Relaxed crystal structures

In7Ga8Al16IrO48 (P2), relaxed in HSE06:
{"group": "P2", "cell": {"a": 8.81, "b": 10.098, "c": 11.451, "beta": 115.26}, "sites": [["Ir", "1a", 0, 0.0924, 0], ["In", "1b", 0, 0.1062, 0.5], ["In", "1c", 0.5, 0.6034, 0], ["In", "1d", 0.5, 0.6047, 0.5], ["In", "2e", 0.0006, 0.8966, 0.2511], ["In", "2e", 0.503, 0.3958, 0.2507], ["Ga", "1a", 0, 0.804, 0], ["Ga", "1b", 0, 0.8023, 0.5], ["Ga", "1c", 0.5, 0.3006, 0], ["Ga", "1d", 0.5, 0.3031, 0.5], ["Ga", "2e", -0.0033, 0.197, 0.243], ["Ga", "2e", 0.4964, 0.6984, 0.2488], ["Al", "2e", 0.1339, 0.4166, 0.9681], ["Al", "2e", 0.1319, 0.4231, 0.464], ["Al", "2e", 0.1305, 0.5739, 0.2147], ["Al", "2e", 0.134, 0.5761, 0.7159], ["Al", "2e", 0.6331, 0.9244, 0.9653], ["Al", "2e", 0.6331, 0.9265, 0.4656], ["Al", "2e", 0.6354, 0.0754, 0.216], ["Al", "2e", 0.6337, 0.0799, 0.7183], ["O", "2e", 0.1129, 0.2416, 0.9282], ["O", "2e", 0.1042, 0.2526, 0.4114], ["O", "2e", 0.1023, 0.7463, 0.1656], ["O", "2e", 0.1086, 0.7481, 0.6673], ["O", "2e", 0.6138, 0.7525, 0.919], ["O", "2e", 0.6039, 0.7548, 0.4156], ["O", "2e", 0.6127, 0.2479, 0.1675], ["O", "2e", 0.6076, 0.2499, 0.6675], ["O", "2e", 0.1146, 0.439, 0.113], ["O", "2e", 0.1175, 0.4435, 0.6113], ["O", "2e", 0.1146, 0.5579, 0.3617], ["O", "2e", 0.1175, 0.5492, 0.8616], ["O", "2e", 0.6199, 0.9405, 0.1123], ["O", "2e", 0.6175, 0.9487, 0.6124], ["O", "2e", 0.6203, 0.0602, 0.3638], ["O", "2e", 0.6063, 0.0552, 0.859], ["O", "2e", 0.1292, 0.0759, 0.2004], ["O", "2e", 0.1282, 0.072, 0.7107], ["O", "2e", 0.1304, 0.9269, 0.4599], ["O", "2e", 0.1252, 0.9357, 0.9606], ["O", "2e", 0.629, 0.5752, 0.2094], ["O", "2e", 0.6321, 0.5729, 0.7106], ["O", "2e", 0.6312, 0.4277, 0.4608], ["O", "2e", 0.6293, 0.4253, 0.9585]]}

AuIn7Ga8Al16O48 (P2), relaxed in HSE06:
{"group": "P2", "cell": {"a": 8.799, "b": 10.047, "c": 11.576, "beta": 114.72}, "sites": [["Au", "1a", 0, 0.1033, 0], ["In", "1b", 0, 0.1046, 0.5], ["In", "1c", 0.5, 0.6044, 0], ["In", "1d", 0.5, 0.6037, 0.5], ["In", "2e", 0.0102, 0.8961, 0.2578], ["In", "2e", 0.4988, 0.3947, 0.2498], ["Ga", "1a", 0, 0.8095, 0], ["Ga", "1b", 0, 0.7993, 0.5], ["Ga", "1c", 0.5, 0.3002, 0], ["Ga", "1d", 0.5, 0.3037, 0.5], ["Ga", "2e", 0.0047, 0.1931, 0.2529], ["Ga", "2e", 0.4954, 0.6977, 0.2475], ["Al", "2e", 0.1323, 0.4184, 0.9662], ["Al", "2e", 0.133, 0.4273, 0.4647], ["Al", "2e", 0.1304, 0.5741, 0.2128], ["Al", "2e", 0.1351, 0.5771, 0.7169], ["Al", "2e", 0.6311, 0.9297, 0.9635], ["Al", "2e", 0.6325, 0.9173, 0.465], ["Al", "2e", 0.6343, 0.076, 0.2194], ["Al", "2e", 0.6305, 0.0718, 0.7082], ["O", "2e", 0.1007, 0.2411, 0.9189], ["O", "2e", 0.1034, 0.2562, 0.4158], ["O", "2e", 0.0989, 0.7471, 0.1615], ["O", "2e", 0.1067, 0.7488, 0.6673], ["O", "2e", 0.6128, 0.756, 0.918], ["O", "2e", 0.6111, 0.7449, 0.4144], ["O", "2e", 0.6085, 0.2479, 0.1662], ["O", "2e", 0.6043, 0.2473, 0.6642], ["O", "2e", 0.114, 0.4396, 0.1101], ["O", "2e", 0.1175, 0.4494, 0.6094], ["O", "2e", 0.1153, 0.5577, 0.3585], ["O", "2e", 0.1164, 0.549, 0.8601], ["O", "2e", 0.6169, 0.9481, 0.1091], ["O", "2e", 0.6099, 0.9308, 0.6093], ["O", "2e", 0.6159, 0.0544, 0.3644], ["O", "2e", 0.6124, 0.054, 0.8534], ["O", "2e", 0.144, 0.0647, 0.2409], ["O", "2e", 0.1315, 0.073, 0.7066], ["O", "2e", 0.1331, 0.9239, 0.4644], ["O", "2e", 0.1208, 0.9448, 0.957], ["O", "2e", 0.627, 0.5744, 0.2054], ["O", "2e", 0.6341, 0.5717, 0.7139], ["O", "2e", 0.6299, 0.4297, 0.4599], ["O", "2e", 0.6327, 0.4232, 0.9606]]}

AgIn7Ga8Al16O48 (P2), relaxed in HSE06:
{"group": "P2", "cell": {"a": 8.822, "b": 10.223, "c": 11.442, "beta": 115.71}, "sites": [["Ag", "1a", 0, 0.0959, 0], ["In", "1b", 0, 0.104, 0.5], ["In", "1c", 0.5, 0.6034, 0], ["In", "1d", 0.5, 0.6045, 0.5], ["In", "2e", -0.0084, 0.8927, 0.248], ["In", "2e", 0.5009, 0.3969, 0.2502], ["Ga", "1a", 0, 0.8004, 0], ["Ga", "1b", 0, 0.8028, 0.5], ["Ga", "1c", 0.5, 0.3048, 0], ["Ga", "1d", 0.5, 0.3032, 0.5], ["Ga", "2e", -0.0071, 0.1997, 0.2457], ["Ga", "2e", 0.5017, 0.6968, 0.2514], ["Al", "2e", 0.133, 0.4261, 0.9656], ["Al", "2e", 0.1319, 0.4206, 0.465], ["Al", "2e", 0.1328, 0.578, 0.2164], ["Al", "2e", 0.1322, 0.5751, 0.7147], ["Al", "2e", 0.6313, 0.9199, 0.9651], ["Al", "2e", 0.6349, 0.9272, 0.4665], ["Al", "2e", 0.632, 0.076, 0.2134], ["Al", "2e", 0.6313, 0.0809, 0.7191], ["O", "2e", 0.1201, 0.2602, 0.9157], ["O", "2e", 0.1067, 0.2501, 0.4155], ["O", "2e", 0.1102, 0.7482, 0.1694], ["O", "2e", 0.1089, 0.7455, 0.6662], ["O", "2e", 0.6048, 0.7505, 0.9163], ["O", "2e", 0.6028, 0.7576, 0.4174], ["O", "2e", 0.6042, 0.2467, 0.1669], ["O", "2e", 0.6077, 0.2489, 0.6683], ["O", "2e", 0.1163, 0.4465, 0.1123], ["O", "2e", 0.116, 0.4409, 0.6122], ["O", "2e", 0.1154, 0.555, 0.3628], ["O", "2e", 0.1168, 0.5596, 0.8624], ["O", "2e", 0.6178, 0.941, 0.1127], ["O", "2e", 0.6215, 0.9536, 0.6131], ["O", "2e", 0.6183, 0.0576, 0.3616], ["O", "2e", 0.6134, 0.053, 0.8629], ["O", "2e", 0.1231, 0.0798, 0.1956], ["O", "2e", 0.1297, 0.0717, 0.7116], ["O", "2e", 0.128, 0.9265, 0.4582], ["O", "2e", 0.1331, 0.9173, 0.9582], ["O", "2e", 0.6317, 0.5728, 0.2129], ["O", "2e", 0.6289, 0.574, 0.708], ["O", "2e", 0.6309, 0.4258, 0.4606], ["O", "2e", 0.6277, 0.4304, 0.9589]]}

AgIn8Ga7Al16O48 (P2), no spin, relaxed in HSE06:
{"group": "P2", "cell": {"a": 8.823, "b": 10.094, "c": 11.518, "beta": 115.09}, "sites": [["In", "1a", 0, 0.0924, 0], ["In", "1b", 0, 0.1058, 0.5], ["In", "1c", 0.5, 0.6055, 0], ["In", "1d", 0.5, 0.6055, 0.5], ["In", "2e", -0.0009, 0.8995, 0.2505], ["In", "2e", 0.5013, 0.3964, 0.2502], ["Ag", "1a", 0, 0.7593, 0], ["Ga", "1b", 0, 0.8055, 0.5], ["Ga", "1c", 0.5, 0.3052, 0], ["Ga", "1d", 0.5, 0.3034, 0.5], ["Ga", "2e", -0.0001, 0.1993, 0.2491], ["Ga", "2e", 0.5028, 0.6982, 0.2509], ["Al", "2e", 0.1318, 0.4274, 0.9645], ["Al", "2e", 0.1335, 0.4233, 0.4666], ["Al", "2e", 0.1399, 0.5784, 0.2211], ["Al", "2e", 0.1315, 0.5788, 0.715], ["Al", "2e", 0.6346, 0.9227, 0.9665], ["Al", "2e", 0.6324, 0.9261, 0.465], ["Al", "2e", 0.6321, 0.0771, 0.2142], ["Al", "2e", 0.6341, 0.0775, 0.7165], ["O", "2e", 0.1037, 0.2559, 0.9161], ["O", "2e", 0.1076, 0.2525, 0.4164], ["O", "2e", 0.1278, 0.7557, 0.1857], ["O", "2e", 0.107, 0.7495, 0.6653], ["O", "2e", 0.6064, 0.751, 0.9156], ["O", "2e", 0.6072, 0.7537, 0.4168], ["O", "2e", 0.6053, 0.2491, 0.1656], ["O", "2e", 0.6073, 0.2496, 0.6668], ["O", "2e", 0.1168, 0.4517, 0.1102], ["O", "2e", 0.1153, 0.4447, 0.6117], ["O", "2e", 0.1159, 0.5558, 0.3623], ["O", "2e", 0.1116, 0.5654, 0.862], ["O", "2e", 0.6139, 0.9436, 0.1111], ["O", "2e", 0.6154, 0.9469, 0.6102], ["O", "2e", 0.6141, 0.0574, 0.3591], ["O", "2e", 0.6186, 0.0561, 0.8627], ["O", "2e", 0.1302, 0.0747, 0.2099], ["O", "2e", 0.1317, 0.0756, 0.7107], ["O", "2e", 0.1308, 0.9303, 0.4609], ["O", "2e", 0.1316, 0.9242, 0.9551], ["O", "2e", 0.6324, 0.5729, 0.2102], ["O", "2e", 0.6266, 0.5723, 0.708], ["O", "2e", 0.631, 0.4277, 0.4602], ["O", "2e", 0.6318, 0.4301, 0.9617]]}

CuIn8Ga7Al16O48 (P2), relaxed in HSE06:
{"group": "P2", "cell": {"a": 8.795, "b": 10.125, "c": 11.507, "beta": 115.17}, "sites": [["In", "1a", 0, 0.096, 0], ["In", "1b", 0, 0.0988, 0.5], ["In", "1c", 0.5, 0.5971, 0], ["In", "1d", 0.5, 0.5986, 0.5], ["In", "2e", 0.0048, 0.8906, 0.2523], ["In", "2e", 0.4998, 0.3905, 0.25], ["Cu", "1a", 0, 0.7879, 0], ["Ga", "1b", 0, 0.7976, 0.5], ["Ga", "1c", 0.5, 0.2972, 0], ["Ga", "1d", 0.5, 0.2975, 0.5], ["Ga", "2e", 0.0005, 0.1924, 0.2497], ["Ga", "2e", 0.5014, 0.691, 0.2508], ["Al", "2e", 0.1319, 0.4196, 0.9648], ["Al", "2e", 0.1327, 0.4181, 0.4652], ["Al", "2e", 0.133, 0.5739, 0.2156], ["Al", "2e", 0.1321, 0.5715, 0.7148], ["Al", "2e", 0.6323, 0.9149, 0.9644], ["Al", "2e", 0.6321, 0.9187, 0.4646], ["Al", "2e", 0.6341, 0.0704, 0.2144], ["Al", "2e", 0.6327, 0.0711, 0.7161], ["O", "2e", 0.1062, 0.2476, 0.9166], ["O", "2e", 0.1076, 0.2465, 0.4166], ["O", "2e", 0.1115, 0.7479, 0.1726], ["O", "2e", 0.1075, 0.7426, 0.6658], ["O", "2e", 0.6056, 0.7449, 0.9158], ["O", "2e", 0.6069, 0.7471, 0.4167], ["O", "2e", 0.6061, 0.2416, 0.166], ["O", "2e", 0.6064, 0.2424, 0.6666], ["O", "2e", 0.116, 0.4415, 0.1109], ["O", "2e", 0.1157, 0.4384, 0.6111], ["O", "2e", 0.1158, 0.5505, 0.361], ["O", "2e", 0.1158, 0.553, 0.8612], ["O", "2e", 0.6177, 0.9377, 0.1106], ["O", "2e", 0.6162, 0.9401, 0.6106], ["O", "2e", 0.6149, 0.0498, 0.359], ["O", "2e", 0.6175, 0.0483, 0.8626], ["O", "2e", 0.1307, 0.0686, 0.2093], ["O", "2e", 0.1296, 0.0674, 0.7106], ["O", "2e", 0.1311, 0.9228, 0.4613], ["O", "2e", 0.1274, 0.9184, 0.9587], ["O", "2e", 0.6308, 0.5662, 0.2105], ["O", "2e", 0.63, 0.5674, 0.7096], ["O", "2e", 0.6304, 0.4219, 0.4601], ["O", "2e", 0.6307, 0.4217, 0.9604]]}

In7Ga8Al16SbO48 (P2), relaxed in HSE06:
{"group": "P2", "cell": {"a": 8.789, "b": 10.179, "c": 11.56, "beta": 115.33}, "sites": [["Sb", "1a", 0, 0.0978, 0], ["In", "1b", 0, 0.1031, 0.5], ["In", "1c", 0.5, 0.6052, 0], ["In", "1d", 0.5, 0.6032, 0.5], ["In", "2e", 0.0062, 0.8953, 0.2546], ["In", "2e", 0.4953, 0.3966, 0.2487], ["Ga", "1a", 0, 0.7968, 0], ["Ga", "1b", 0, 0.8027, 0.5], ["Ga", "1c", 0.5, 0.3062, 0], ["Ga", "1d", 0.5, 0.3032, 0.5], ["Ga", "2e", -0.0013, 0.1998, 0.2558], ["Ga", "2e", 0.5009, 0.6964, 0.2498], ["Al", "2e", 0.1321, 0.427, 0.9623], ["Al", "2e", 0.1335, 0.4238, 0.4665], ["Al", "2e", 0.1336, 0.5765, 0.2147], ["Al", "2e", 0.1314, 0.5769, 0.7156], ["Al", "2e", 0.6312, 0.9246, 0.9644], ["Al", "2e", 0.6309, 0.9216, 0.4637], ["Al", "2e", 0.6321, 0.078, 0.216], ["Al", "2e", 0.6333, 0.0752, 0.7128], ["O", "2e", 0.1153, 0.2644, 0.9018], ["O", "2e", 0.1101, 0.2519, 0.4221], ["O", "2e", 0.1108, 0.7483, 0.1671], ["O", "2e", 0.1035, 0.7476, 0.666], ["O", "2e", 0.6049, 0.7542, 0.9159], ["O", "2e", 0.6069, 0.7509, 0.4161], ["O", "2e", 0.597, 0.2473, 0.1655], ["O", "2e", 0.608, 0.2467, 0.6655], ["O", "2e", 0.1172, 0.4458, 0.1093], ["O", "2e", 0.1151, 0.4458, 0.611], ["O", "2e", 0.1176, 0.5534, 0.36], ["O", "2e", 0.114, 0.5623, 0.8616], ["O", "2e", 0.615, 0.9486, 0.1098], ["O", "2e", 0.6169, 0.9417, 0.6101], ["O", "2e", 0.6115, 0.0535, 0.3592], ["O", "2e", 0.6245, 0.0535, 0.8611], ["O", "2e", 0.1281, 0.0705, 0.2184], ["O", "2e", 0.1317, 0.0731, 0.7072], ["O", "2e", 0.1321, 0.9265, 0.4627], ["O", "2e", 0.1269, 0.9256, 0.9587], ["O", "2e", 0.6315, 0.5737, 0.21], ["O", "2e", 0.6297, 0.5729, 0.7105], ["O", "2e", 0.6287, 0.4276, 0.4586], ["O", "2e", 0.6295, 0.4317, 0.9605]]}

In8Ga7Al16RhO48 (P2), relaxed in HSE06:
{"group": "P2", "cell": {"a": 8.784, "b": 10.083, "c": 11.533, "beta": 114.96}, "sites": [["In", "1a", 0, 0.085, 0], ["In", "1b", 0, 0.0911, 0.5], ["In", "1c", 0.5, 0.5893, 0], ["In", "1d", 0.5, 0.5904, 0.5], ["In", "2e", 0.0088, 0.8836, 0.2548], ["In", "2e", 0.5028, 0.3818, 0.2507], ["Rh", "1a", 0, 0.7593, 0], ["Ga", "1b", 0, 0.7904, 0.5], ["Ga", "1c", 0.5, 0.29, 0], ["Ga", "1d", 0.5, 0.2888, 0.5], ["Ga", "2e", 0.0004, 0.1862, 0.2492], ["Ga", "2e", 0.5042, 0.6827, 0.252], ["Al", "2e", 0.131, 0.4163, 0.9646], ["Al", "2e", 0.1325, 0.4097, 0.4656], ["Al", "2e", 0.1408, 0.5693, 0.2192], ["Al", "2e", 0.1301, 0.5649, 0.7159], ["Al", "2e", 0.6351, 0.9041, 0.9652], ["Al", "2e", 0.6311, 0.9127, 0.4636], ["Al", "2e", 0.6347, 0.0611, 0.2124], ["Al", "2e", 0.6333, 0.0634, 0.718], ["O", "2e", 0.1045, 0.2433, 0.9158], ["O", "2e", 0.1075, 0.2379, 0.4164], ["O", "2e", 0.1325, 0.7456, 0.1892], ["O", "2e", 0.1068, 0.7351, 0.6645], ["O", "2e", 0.6042, 0.7347, 0.9143], ["O", "2e", 0.6063, 0.7399, 0.417], ["O", "2e", 0.6055, 0.2333, 0.1649], ["O", "2e", 0.6058, 0.2349, 0.6668], ["O", "2e", 0.1159, 0.4386, 0.1106], ["O", "2e", 0.1154, 0.431, 0.6113], ["O", "2e", 0.1143, 0.5401, 0.3589], ["O", "2e", 0.1143, 0.5571, 0.8655], ["O", "2e", 0.6185, 0.9279, 0.1098], ["O", "2e", 0.6163, 0.9358, 0.6093], ["O", "2e", 0.6131, 0.0415, 0.3554], ["O", "2e", 0.6208, 0.0393, 0.8654], ["O", "2e", 0.1297, 0.0622, 0.2074], ["O", "2e", 0.1293, 0.0594, 0.712], ["O", "2e", 0.1322, 0.9169, 0.4633], ["O", "2e", 0.1229, 0.8983, 0.9592], ["O", "2e", 0.6333, 0.5572, 0.2104], ["O", "2e", 0.625, 0.5564, 0.7078], ["O", "2e", 0.6319, 0.4133, 0.4612], ["O", "2e", 0.6317, 0.4152, 0.9615]]}

AgIn8Ga7Al16O48 (P1), relaxed in HSE06:
{"group": "P1", "cell": {"a": 9.077, "b": 9.961, "c": 11.224, "alpha": 89.55, "beta": 67.38, "gamma": 88.99}, "sites": [["In", "1a", 0, 0, 0], ["In", "1a", 0.0636, 0.4905, 0.5124], ["In", "1a", 0.2441, 0.7792, 0.7514], ["In", "1a", 0.2991, 0.2731, 0.2464], ["In", "1a", 0.519, 0.9791, 0.5014], ["In", "1a", 0.5912, 0.502, 1.0177], ["In", "1a", 0.7491, 0.7838, 0.2546], ["In", "1a", 0.8299, 0.2773, 0.7629], ["Ga", "1a", 0.0238, 0.1813, 0.4889], ["Ga", "1a", 0.2939, 0.09, 0.7651], ["Ga", "1a", 0.2994, 0.5841, 0.2493], ["Ag", "1a", 0.5171, 0.6251, 0.5321], ["Ga", "1a", 0.7955, 0.0951, 0.272], ["Ga", "1a", 0.7907, 0.5986, 0.7489], ["Ga", "1a", 1.0405, 0.6846, 1.0151], ["Ga", "1a", 0.5419, 0.1825, 0.9937], ["Al", "1a", 0.0979, 0.9598, 0.2837], ["Al", "1a", 0.1236, 0.4491, 0.7793], ["Al", "1a", 0.2078, 0.8155, 0.4806], ["Al", "1a", 0.2276, 0.3021, 0.971], ["Al", "1a", 0.3537, 0.8061, 0.0358], ["Al", "1a", 0.3525, 0.3093, 0.5235], ["Al", "1a", 0.4558, 0.9555, 0.2354], ["Al", "1a", 0.4798, 0.4761, 0.7471], ["Al", "1a", 0.6023, 0.9685, 0.7855], ["Al", "1a", 0.6291, 0.4521, 0.2795], ["Al", "1a", 0.7086, 0.8295, 0.9831], ["Al", "1a", 0.7151, 0.3212, 0.4684], ["Al", "1a", 0.8472, 0.8109, 0.5311], ["Al", "1a", 0.8769, 0.3223, 0.0294], ["Al", "1a", 0.956, 0.9541, 0.7291], ["Al", "1a", 0.9876, 0.4719, 0.2195], ["O", "1a", 0.0136, 0.3081, 0.8657], ["O", "1a", 0.0507, 0.3755, 0.078], ["O", "1a", 0.0779, 0.813, 0.6471], ["O", "1a", 0.0989, 0.1335, 0.3187], ["O", "1a", 0.0976, 0.6107, 0.8554], ["O", "1a", 0.1238, 0.9749, 0.7955], ["O", "1a", 0.1311, 0.4571, 0.291], ["O", "1a", 0.21, 0.8078, 0.9633], ["O", "1a", 0.2089, 0.2899, 0.4508], ["O", "1a", 0.2226, 0.6497, 0.4119], ["O", "1a", 0.2208, 0.1305, 0.9374], ["O", "1a", 0.2502, 0.4491, 0.6128], ["O", "1a", 0.3226, 0.9547, 0.3997], ["O", "1a", 0.2837, 0.8997, 0.1797], ["O", "1a", 0.302, 0.3938, 0.8269], ["O", "1a", 0.3696, 0.1608, 0.6034], ["O", "1a", 0.375, 0.6357, 0.08], ["O", "1a", 0.3833, 0.7885, 0.5441], ["O", "1a", 0.3701, 0.3094, 0.0425], ["O", "1a", 0.4589, 0.959, 0.7136], ["O", "1a", 0.4554, 0.4487, 0.2217], ["O", "1a", 0.4432, 0.6462, 0.7202], ["O", "1a", 0.4705, 0.1168, 0.1581], ["O", "1a", 0.5331, 0.8769, 0.9309], ["O", "1a", 0.5375, 0.3253, 0.3974], ["O", "1a", 0.5842, 0.4366, 0.5844], ["O", "1a", 0.5763, 0.8187, 0.1477], ["O", "1a", 0.6095, 0.1418, 0.8214], ["O", "1a", 0.5976, 0.6192, 0.3412], ["O", "1a", 0.6231, 0.9856, 0.2964], ["O", "1a", 0.623, 0.47, 0.8154], ["O", "1a", 0.7176, 0.832, 0.4516], ["O", "1a", 0.7086, 0.2994, 0.9664], ["O", "1a", 0.7358, 0.6674, 0.909], ["O", "1a", 0.736, 0.1429, 0.4412], ["O", "1a", 0.7597, 0.4654, 0.1119], ["O", "1a", 0.82, 0.9693, 0.8935], ["O", "1a", 0.7851, 0.9026, 0.6776], ["O", "1a", 0.8088, 0.4095, 0.3232], ["O", "1a", 0.8553, 0.1638, 0.1084], ["O", "1a", 0.8591, 0.6412, 0.5777], ["O", "1a", 0.8768, 0.8098, 0.0457], ["O", "1a", 0.875, 0.3234, 0.5412], ["O", "1a", 0.9509, 0.4687, 0.7183], ["O", "1a", 0.9565, 0.9592, 0.2109], ["O", "1a", 0.9751, 0.6423, 0.1856], ["O", "1a", 0.977, 0.1167, 0.6519], ["O", "1a", 1.036, 0.8695, 0.4294]]}

In8Ga8Al16O47Te (P1), relaxed in HSE06:
{"group": "P1", "cell": {"a": 9.021, "b": 10.206, "c": 11.527, "alpha": 89.83, "beta": 115.15, "gamma": 89.72}, "sites": [["Te", "1a", 0.3205, 0.2903, 0.7768], ["In", "1a", 0.9967, 0.1094, 0.007], ["In", "1a", -0.0163, 0.1039, 0.4988], ["In", "1a", 0.5086, 0.6126, -0.0002], ["In", "1a", 0.5029, 0.605, 0.4965], ["In", "1a", -0.0617, 0.8879, 0.2355], ["In", "1a", -0.0549, 0.8947, 0.7343], ["In", "1a", 0.557, 0.392, 0.2663], ["In", "1a", 0.586, 0.3923, 0.761], ["Ga", "1a", -0.0052, 0.8054, 0.0038], ["Ga", "1a", -0.008, 0.7982, 0.5006], ["Ga", "1a", 0.5083, 0.309, 0.0077], ["Ga", "1a", 0.4953, 0.3004, 0.4899], ["Ga", "1a", 0.0137, 0.1973, 0.2586], ["Ga", "1a", 1.0042, 0.1921, 0.7581], ["Ga", "1a", 0.4868, 0.6954, 0.2462], ["Ga", "1a", 0.4873, 0.6976, 0.7447], ["Al", "1a", 0.1665, 0.4174, 0.9791], ["Al", "1a", 0.1642, 0.4196, 0.4729], ["Al", "1a", 0.1253, 0.5826, 0.2128], ["Al", "1a", 0.1257, 0.5837, 0.7152], ["Al", "1a", 0.6332, 0.9232, 0.969], ["Al", "1a", 0.6324, 0.9252, 0.4666], ["Al", "1a", 0.6362, 0.0661, 0.2165], ["Al", "1a", 0.6303, 0.0616, 0.7147], ["Al", "1a", 0.8673, 0.4304, 0.0362], ["Al", "1a", 0.8673, 0.4282, 0.5316], ["Al", "1a", 0.8694, 0.5708, 0.7871], ["Al", "1a", 0.8606, 0.5656, 0.2817], ["Al", "1a", 0.3306, 0.9139, 0.0272], ["Al", "1a", 0.3264, 0.9073, 0.5135], ["Al", "1a", 0.3552, 0.0414, 0.7769], ["Al", "1a", 0.373, 0.0798, 0.2842], ["O", "1a", 0.1125, 0.2516, 0.4273], ["O", "1a", 0.0902, 0.7558, 0.172], ["O", "1a", 0.0833, 0.7537, 0.6689], ["O", "1a", 0.6086, 0.757, 0.9102], ["O", "1a", 0.5961, 0.757, 0.4104], ["O", "1a", 0.6081, 0.2336, 0.1632], ["O", "1a", 0.5985, 0.2246, 0.6469], ["O", "1a", 0.9037, 0.2624, 0.0946], ["O", "1a", 0.9111, 0.2591, 0.5933], ["O", "1a", 0.901, 0.7364, 0.844], ["O", "1a", 0.8931, 0.7302, 0.3417], ["O", "1a", 0.3828, 0.7505, 0.0794], ["O", "1a", 0.3836, 0.7458, 0.5731], ["O", "1a", 0.1065, 0.2519, 0.9265], ["O", "1a", 0.4036, 0.2525, 0.3232], ["O", "1a", 0.0932, 0.4668, 0.0893], ["O", "1a", 0.0924, 0.4776, 0.5819], ["O", "1a", 0.0928, 0.529, 0.3464], ["O", "1a", 0.1001, 0.5323, 0.8545], ["O", "1a", 0.6676, 0.9284, 0.1337], ["O", "1a", 0.6736, 0.9288, 0.6335], ["O", "1a", 0.6195, 0.0594, 0.3631], ["O", "1a", 0.6007, 0.054, 0.8577], ["O", "1a", 0.8364, 0.4318, 0.8698], ["O", "1a", 0.8287, 0.4283, 0.3657], ["O", "1a", 0.8766, 0.5556, 0.6384], ["O", "1a", 0.8745, 0.5661, 0.1337], ["O", "1a", 0.3977, 0.9405, 0.9092], ["O", "1a", 0.4028, 0.9612, 0.4073], ["O", "1a", 0.3927, 0.0121, 0.6426], ["O", "1a", 0.4012, 0.0325, 0.1457], ["O", "1a", 0.1429, 0.0836, 0.2111], ["O", "1a", 0.1163, 0.0505, 0.7118], ["O", "1a", 0.1105, 0.9186, 0.446], ["O", "1a", 0.1145, 0.9289, 0.9569], ["O", "1a", 0.6248, 0.5842, 0.2053], ["O", "1a", 0.6273, 0.5844, 0.7058], ["O", "1a", 0.6315, 0.4285, 0.4688], ["O", "1a", 0.6351, 0.4342, 0.9742], ["O", "1a", 0.8652, 0.0855, 0.8006], ["O", "1a", 0.8745, 0.082, 0.2942], ["O", "1a", 0.862, 0.929, 0.5224], ["O", "1a", 0.8661, 0.9355, 0.0321], ["O", "1a", 0.3522, 0.6008, 0.7966], ["O", "1a", 0.3556, 0.5833, 0.2908], ["O", "1a", 0.3808, 0.4294, 0.5349], ["O", "1a", 0.3845, 0.427, 0.0601]]}

In8Ga7Al16IrO48 (P2), relaxed in HSE06:
{"group": "P2", "cell": {"a": 8.785, "b": 10.083, "c": 11.532, "beta": 114.97}, "sites": [["In", "1a", 0, 0.085, 0], ["In", "1b", 0, 0.0917, 0.5], ["In", "1c", 0.5, 0.5897, 0], ["In", "1d", 0.5, 0.5906, 0.5], ["In", "2e", 0.0094, 0.8843, 0.2558], ["In", "2e", 0.5033, 0.3821, 0.2509], ["Ir", "1a", 0, 0.7545, 0], ["Ga", "1b", 0, 0.7906, 0.5], ["Ga", "1c", 0.5, 0.2905, 0], ["Ga", "1d", 0.5, 0.2892, 0.5], ["Ga", "2e", 0.0002, 0.1869, 0.2492], ["Ga", "2e", 0.5062, 0.6828, 0.2524], ["Al", "2e", 0.1309, 0.4166, 0.9651], ["Al", "2e", 0.1322, 0.4101, 0.4655], ["Al", "2e", 0.1423, 0.5697, 0.2183], ["Al", "2e", 0.1291, 0.5655, 0.717], ["Al", "2e", 0.6355, 0.904, 0.9656], ["Al", "2e", 0.6309, 0.9132, 0.4634], ["Al", "2e", 0.6349, 0.0615, 0.2123], ["Al", "2e", 0.6336, 0.0637, 0.7184], ["O", "2e", 0.1057, 0.2436, 0.9159], ["O", "2e", 0.1075, 0.2384, 0.4166], ["O", "2e", 0.1345, 0.746, 0.1918], ["O", "2e", 0.1064, 0.735, 0.6643], ["O", "2e", 0.6022, 0.7352, 0.9135], ["O", "2e", 0.6066, 0.7401, 0.4174], ["O", "2e", 0.605, 0.2335, 0.1649], ["O", "2e", 0.6053, 0.2352, 0.6667], ["O", "2e", 0.1157, 0.4367, 0.1113], ["O", "2e", 0.1153, 0.4321, 0.6114], ["O", "2e", 0.1133, 0.5387, 0.3568], ["O", "2e", 0.1141, 0.5606, 0.8684], ["O", "2e", 0.6184, 0.9285, 0.1098], ["O", "2e", 0.6165, 0.9364, 0.6092], ["O", "2e", 0.6123, 0.0414, 0.3546], ["O", "2e", 0.6227, 0.0392, 0.8664], ["O", "2e", 0.1294, 0.0631, 0.2071], ["O", "2e", 0.1293, 0.0602, 0.7118], ["O", "2e", 0.1325, 0.9175, 0.464], ["O", "2e", 0.1218, 0.8952, 0.9574], ["O", "2e", 0.6346, 0.5571, 0.21], ["O", "2e", 0.6239, 0.5564, 0.7083], ["O", "2e", 0.6322, 0.414, 0.4615], ["O", "2e", 0.6319, 0.4157, 0.9616]]}
